Relaxed structures: Pm-3m TbMg(100) on Fm-3m Cu(100)

4 cells of TbMg(100) on 9 of Cu(100), with [001] along [011]; the film is strained by −0.1% and −0.1% in the plane and +0.2% along its normal. The learned potential PET-MAD placed the film on the substrate, for up to three pairs of terminations. DFT then relaxed up to 6 Å on each side of the interface, with the rest of the substrate held and the rest of the film rigid, and the same atoms of each slab alone.

The interface (63 Cu, 16 Mg and 16 Tb atoms), relaxed in r2SCAN+rVV10:
95
Lattice="7.5718 0 0 0 7.5718 0 0 0 40.32" pbc="T T F"
Cu 0 2.523 7.087
Cu 2.524 2.523 7.087
Cu 5.048 2.523 7.087
Cu 0 5.047 7.087
Cu 2.524 5.047 7.087
Cu 5.048 5.047 7.087
Cu 0 7.57 7.087
Cu 2.524 7.57 7.087
Cu 5.048 7.57 7.087
Cu 1.261 1.261 8.805
Cu 3.785 1.261 8.805
Cu 6.309 1.261 8.805
Cu 1.261 3.784 8.805
Cu 3.785 3.784 8.805
Cu 6.309 3.784 8.805
Cu 1.261 6.308 8.805
Cu 3.785 6.308 8.805
Cu 6.309 6.308 8.805
Cu 0.001 0.001 10.583
Cu 2.525 0.001 10.583
Cu 5.048 0.001 10.583
Cu 0.001 2.525 10.583
Cu 2.525 2.525 10.583
Cu 5.048 2.525 10.583
Cu 0.001 5.049 10.583
Cu 2.525 5.049 10.583
Cu 5.048 5.049 10.583
Cu 1.262 1.262 12.337
Cu 3.786 1.262 12.337
Cu 6.31 1.262 12.337
Cu 1.262 3.786 12.337
Cu 3.786 3.786 12.337
Cu 6.31 3.786 12.337
Cu 1.262 6.31 12.337
Cu 3.786 6.31 12.337
Cu 6.31 6.31 12.337
Cu 2.566 2.566 14.131
Cu 5.044 2.571 14.141
Cu 7.566 2.564 14.121
Cu 2.571 5.046 14.141
Cu 7.564 5.046 14.136
Cu 2.564 7.565 14.123
Cu 5.044 7.563 14.136
Cu 7.564 7.563 14.113
Cu 5.043 5.045 14.151
Cu 1.296 1.295 15.757
Cu 6.294 1.302 15.832
Cu 1.304 6.295 15.838
Cu 3.82 1.31 15.906
Cu 1.311 3.822 15.903
Cu 6.285 6.287 15.917
Cu 6.29 3.826 15.986
Cu 3.824 6.293 15.996
Cu 3.831 3.834 16.082
Cu 0.044 0.047 17.417
Cu 2.483 0.063 17.547
Cu 0.058 2.486 17.532
Cu 5.114 0.07 17.684
Cu 2.484 2.488 17.671
Cu 0.066 5.109 17.679
Cu 5.13 2.495 17.837
Cu 2.491 5.127 17.853
Cu 5.148 5.144 18.122
Tb 7.2 7.166 19.948
Tb 3.515 3.487 20.003
Tb 7.198 3.483 19.973
Tb 3.512 7.163 19.975
Mg 5.384 1.549 21.916
Mg 1.582 1.551 21.917
Mg 1.579 5.352 21.916
Mg 5.384 5.353 21.937
Tb 3.491 3.46 23.779
Tb 7.274 3.461 23.786
Tb 3.492 7.243 23.786
Tb 7.274 7.243 23.795
Mg 1.598 1.567 25.65
Mg 5.384 1.567 25.65
Mg 1.598 5.353 25.65
Mg 5.384 5.353 25.65
Tb 3.491 3.46 27.548
Tb 7.277 3.46 27.548
Tb 3.491 7.246 27.548
Tb 7.277 7.246 27.548
Mg 1.599 1.566 29.431
Mg 5.385 1.566 29.431
Mg 1.599 5.352 29.431
Mg 5.385 5.352 29.431
Tb 3.489 3.459 31.349
Tb 7.275 3.459 31.349
Tb 3.489 7.245 31.349
Tb 7.275 7.245 31.349
Mg 1.597 1.566 33.304
Mg 5.383 1.566 33.304
Mg 1.597 5.352 33.304
Mg 5.383 5.352 33.304

The strained slab of Pm-3m TbMg(100) alone (16 Mg and 16 Tb atoms), relaxed in r2SCAN+rVV10:
32
Lattice="7.5718 0 0 0 7.5718 0 0 0 26.88" pbc="T T F"
Tb 3.624 3.605 6.811
Tb 7.41 3.605 6.811
Tb 3.624 7.391 6.811
Tb 7.41 7.391 6.811
Mg 1.732 1.712 8.618
Mg 5.518 1.712 8.618
Mg 1.732 5.498 8.618
Mg 5.518 5.498 8.618
Tb 3.625 3.605 10.522
Tb 7.411 3.605 10.522
Tb 3.625 7.391 10.522
Tb 7.411 7.391 10.522
Mg 1.732 1.711 12.438
Mg 5.518 1.711 12.438
Mg 1.732 5.497 12.438
Mg 5.518 5.497 12.438
Tb 3.625 3.604 14.335
Tb 7.411 3.604 14.335
Tb 3.625 7.39 14.335
Tb 7.411 7.39 14.335
Mg 1.734 1.711 16.218
Mg 5.52 1.711 16.218
Mg 1.734 5.496 16.218
Mg 5.52 5.496 16.218
Tb 3.623 3.604 18.136
Tb 7.409 3.604 18.136
Tb 3.623 7.389 18.136
Tb 7.409 7.389 18.136
Mg 1.732 1.71 20.092
Mg 5.518 1.71 20.092
Mg 1.732 5.496 20.092
Mg 5.518 5.496 20.092

The interface (63 Cu, 16 Mg and 16 Tb atoms), relaxed in r2SCAN+rVV10:
95
Lattice="7.5718 0 0 0 7.5718 0 0 0 38.4" pbc="T T F"
Cu 0 2.523 6.508
Cu 2.524 2.523 6.508
Cu 5.048 2.523 6.508
Cu 0 5.047 6.508
Cu 2.524 5.047 6.508
Cu 5.048 5.047 6.508
Cu 0 7.57 6.508
Cu 2.524 7.57 6.508
Cu 5.048 7.57 6.508
Cu 1.261 1.261 8.226
Cu 3.785 1.261 8.226
Cu 6.309 1.261 8.226
Cu 1.261 3.784 8.226
Cu 3.785 3.784 8.226
Cu 6.309 3.784 8.226
Cu 1.261 6.308 8.226
Cu 3.785 6.308 8.226
Cu 6.309 6.308 8.226
Cu 0.001 0.001 10.004
Cu 2.525 0.001 10.004
Cu 5.048 0.001 10.004
Cu 0.001 2.525 10.004
Cu 2.525 2.525 10.004
Cu 5.048 2.525 10.004
Cu 0.001 5.049 10.004
Cu 2.525 5.049 10.004
Cu 5.048 5.049 10.004
Cu 1.262 1.262 11.758
Cu 3.786 1.262 11.758
Cu 6.31 1.262 11.758
Cu 1.262 3.786 11.758
Cu 3.786 3.786 11.758
Cu 6.31 3.786 11.758
Cu 1.262 6.31 11.758
Cu 3.786 6.31 11.758
Cu 6.31 6.31 11.758
Cu 0 2.532 13.544
Cu 2.508 2.54 13.526
Cu 5.063 2.54 13.526
Cu 0 5.048 13.543
Cu 2.516 5.048 13.544
Cu 5.056 5.048 13.544
Cu 0 7.564 13.544
Cu 2.509 7.556 13.526
Cu 5.064 7.556 13.526
Cu 3.786 1.262 15.213
Cu 1.264 1.262 15.292
Cu 6.308 1.263 15.292
Cu 3.786 3.785 15.292
Cu 3.787 6.311 15.292
Cu 1.25 3.798 15.356
Cu 6.322 3.798 15.356
Cu 1.251 6.298 15.355
Cu 6.322 6.299 15.355
Cu 2.582 0.056 17.034
Cu 4.993 0.058 17.034
Cu 2.579 2.467 17.034
Cu 4.991 2.469 17.035
Cu 0.001 0.056 17.098
Cu 0 2.469 17.099
Cu 2.58 5.048 17.099
Cu 4.993 5.049 17.099
Cu 0.001 5.048 17.222
Mg 1.491 3.559 18.974
Mg 6.083 3.559 18.974
Mg 1.491 6.539 18.974
Mg 6.083 6.539 18.974
Tb 3.787 1.263 19.837
Tb 0.001 1.263 20.597
Tb 3.787 5.049 20.596
Tb 0.001 5.049 21.206
Mg 2.086 2.965 22.396
Mg 5.489 2.966 22.396
Mg 2.086 7.133 22.396
Mg 5.489 7.133 22.397
Tb 0.001 1.264 24.387
Tb 3.787 1.264 24.387
Tb 0.001 5.05 24.387
Tb 3.787 5.05 24.387
Mg 1.894 3.157 26.285
Mg 5.68 3.157 26.285
Mg 1.894 6.943 26.285
Mg 5.68 6.943 26.285
Tb 3.783 1.266 28.188
Tb 7.569 1.266 28.188
Tb 3.783 5.052 28.188
Tb 7.569 5.052 28.188
Mg 1.893 3.159 30.092
Mg 5.679 3.159 30.092
Mg 1.893 6.945 30.092
Mg 5.679 6.945 30.092
Tb 3.784 1.266 31.933
Tb 7.57 1.266 31.933
Tb 3.784 5.051 31.933
Tb 7.57 5.051 31.933

The strained slab of Pm-3m TbMg(100) alone (16 Mg and 16 Tb atoms), relaxed in r2SCAN+rVV10:
32
Lattice="7.5718 0 0 0 7.5718 0 0 0 26.88" pbc="T T F"
Mg 5.678 3.143 6.748
Mg 1.895 3.154 6.747
Mg 1.906 6.947 6.746
Mg 5.667 6.958 6.747
Tb 0.001 1.263 8.767
Tb 3.785 1.265 8.772
Tb 0 5.052 8.76
Tb 3.787 5.05 8.766
Mg 1.89 3.162 10.668
Mg 5.683 3.16 10.668
Mg 1.892 6.94 10.669
Mg 5.68 6.941 10.669
Tb 0 1.265 12.548
Tb 3.786 1.265 12.548
Tb 0 5.051 12.548
Tb 3.786 5.051 12.548
Mg 1.893 3.158 14.446
Mg 5.679 3.158 14.446
Mg 1.893 6.944 14.446
Mg 5.679 6.944 14.446
Tb 3.783 1.268 16.348
Tb 7.568 1.268 16.348
Tb 3.783 5.054 16.348
Tb 7.568 5.054 16.348
Mg 1.893 3.161 18.253
Mg 5.679 3.161 18.253
Mg 1.893 6.946 18.253
Mg 5.679 6.946 18.253
Tb 3.783 1.267 20.094
Tb 7.569 1.267 20.094
Tb 3.783 5.053 20.094
Tb 7.569 5.053 20.094
